Relaxed structures: Pnma Sr2Si(100) on Fd-3m Ge(111)

2 cells of Sr2Si(100) on 7 of Ge(111), with [011] along [2-31]; the film is strained by +3.4% and −4.1% in the plane and +0.7% along its normal. The learned potential PET-MAD placed the film on the substrate, for up to three pairs of terminations. DFT then relaxed up to 6 Å on each side of the interface, with the rest of the substrate held and the rest of the film rigid, and the same atoms of each slab alone.

The strained slab of Pnma Sr2Si(100) alone (24 Si and 48 Sr atoms), relaxed in r2SCAN+rVV10:
72
Lattice="-2.0004 10.3944 0 -8.0016 -6.9296 0 0 0 38.4" pbc="T T F"
Sr -5.216 0.99 7.462
Sr -1.214 4.456 7.463
Sr -6.702 -5.381 7.928
Sr -2.703 -1.916 7.924
Si -6.02 -2.122 8.661
Si -2.02 1.343 8.665
Si -6.93 2.966 9.254
Si -2.929 6.435 9.254
Sr -7.994 0.155 9.809
Sr -3.997 3.624 9.806
Sr -6.356 6.354 10.771
Sr -2.356 9.81 10.768
Sr -8.488 -3.327 11.183
Sr -4.482 0.145 11.182
Sr -6.911 2.951 12.356
Sr -2.909 6.415 12.357
Si -7.855 0.003 13.023
Si -3.854 3.467 13.023
Si -6.853 -5.198 13.156
Si -2.852 -1.733 13.156
Sr -5.904 -2.267 13.875
Sr -1.904 1.198 13.875
Sr -9.495 1.884 14.981
Sr -5.494 5.349 14.981
Sr -5.346 1.126 15.267
Sr -1.345 4.591 15.267
Sr -6.935 -5.118 16.375
Sr -2.934 -1.653 16.375
Si -5.984 -2.192 17.095
Si -1.983 1.273 17.095
Si -6.982 3.01 17.228
Si -2.981 6.474 17.228
Sr -7.934 0.079 17.948
Sr -3.934 3.544 17.948
Sr -6.347 6.319 19.056
Sr -2.346 9.784 19.056
Sr -8.496 -3.318 19.34
Sr -4.495 0.147 19.34
Sr -6.905 2.928 20.445
Sr -2.904 6.393 20.445
Si -7.855 0.003 21.168
Si -3.854 3.467 21.168
Si -6.853 -5.198 21.302
Si -2.852 -1.733 21.302
Sr -5.904 -2.267 22.02
Sr -1.904 1.198 22.02
Sr -9.495 1.884 23.126
Sr -5.494 5.349 23.126
Sr -5.346 1.126 23.413
Sr -1.345 4.591 23.413
Sr -6.935 -5.118 24.52
Sr -2.934 -1.653 24.52
Si -5.984 -2.192 25.241
Si -1.983 1.273 25.241
Si -6.982 3.01 25.373
Si -2.981 6.474 25.373
Sr -7.938 0.07 26.029
Sr -3.937 3.535 26.029
Sr -6.357 6.334 27.234
Sr -2.356 9.799 27.234
Sr -8.485 -3.341 27.577
Sr -4.484 0.124 27.577
Sr -6.84 2.85 28.576
Sr -2.839 6.315 28.576
Si -7.905 0.042 29.158
Si -3.905 3.506 29.158
Si -6.822 -5.255 29.707
Si -2.821 -1.79 29.707
Sr -6.139 -2.011 30.413
Sr -2.139 1.454 30.413
Sr -9.628 2.015 30.939
Sr -5.627 5.479 30.939
